Relaxed crystal structures

Gd3CuO6 (P-1), relaxed in PBEsol:
{"group": "P-1", "cell": {"a": 7.311, "b": 5.414, "c": 6.969, "alpha": 91.79, "beta": 71.72, "gamma": 91.11}, "sites": [["Cu", "1a", 0, 0, 0], ["Cu", "1d", 0.5, 0, 0], ["Gd", "2i", 0.2443, 0.0122, 0.521], ["Gd", "2i", 0.0845, 0.4758, 0.2285], ["Gd", "2i", 0.5781, 0.4703, 0.2287], ["O", "2i", 0.1541, 0.784, 0.8162], ["O", "2i", 0.6623, 0.8036, 0.8002], ["O", "2i", 0.1381, 0.2686, 0.8617], ["O", "2i", 0.6293, 0.2883, 0.8886], ["O", "2i", 0.0078, 0.7433, 0.4857], ["O", "2i", 0.493, 0.7448, 0.4847]]}
